Relaxed crystal structures

Zr (P-6m2), no spin, relaxed in r2SCAN:
{"group": "P-6m2", "cell": {"a": 9.714, "c": 10.23}, "sites": [["Zr", "1c", "1/3", "2/3", 0], ["Zr", "1e", "2/3", "1/3", 0], ["Zr", "6l", 0.3339, 0.0049, 0], ["Zr", "1b", 0, 0, 0.5], ["Zr", "1d", "1/3", "2/3", 0.5], ["Zr", "1f", "2/3", "1/3", 0.5], ["Zr", "6m", 0.3305, -0.0024, 0.5], ["Zr", "6n", 0.1102, 0.8898, 0.2472], ["Zr", "6n", 0.4448, 0.5552, 0.2481], ["Zr", "6n", 0.7787, 0.2213, 0.2515]]}

ZrTi5C3 (C2/m), relaxed in PBEsol:
{"group": "C2/m", "cell": {"a": 9.689, "b": 7.018, "c": 7.965, "beta": 115.89}, "sites": [["Zr", "4i", 0.1053, 0, 0.306], ["Ti", "4g", 0, 0.3003, 0], ["Ti", "4i", 0.2357, 0, 0.0309], ["Ti", "4i", 0.4305, 0, 0.6335], ["Ti", "8j", 0.1649, 0.2007, 0.672], ["C", "2a", 0, 0, 0], ["C", "2c", 0, 0, 0.5], ["C", "4i", 0.3335, 0, 0.8335], ["C", "4i", 0.344, 0, 0.332]]}

Ti10WMoC6 (Cm), no spin, relaxed in r2SCAN:
{"group": "Cm", "cell": {"a": 9.39, "b": 7.112, "c": 7.679, "beta": 114.65}, "sites": [["W", "2a", 0.0964, 0, 0.2995], ["Mo", "2a", 0.9041, 0, 0.7002], ["Ti", "4b", -0.0001, 0.2984, 0.0003], ["Ti", "2a", 0.2328, 0, 0.028], ["Ti", "2a", 0.7672, 0, 0.971], ["Ti", "2a", 0.4339, 0, 0.6352], ["Ti", "2a", 0.5649, 0, 0.3634], ["Ti", "4b", 0.1704, 0.2032, 0.6668], ["Ti", "4b", 0.8293, 0.2029, 0.3322], ["C", "2a", 0.0002, 0, 0.0006], ["C", "2a", 0, 0, 0.4993], ["C", "2a", 0.3348, 0, 0.8339], ["C", "2a", 0.6651, 0, 0.1653], ["C", "2a", 0.332, 0, 0.3309], ["C", "2a", 0.6668, 0, 0.6681]]}
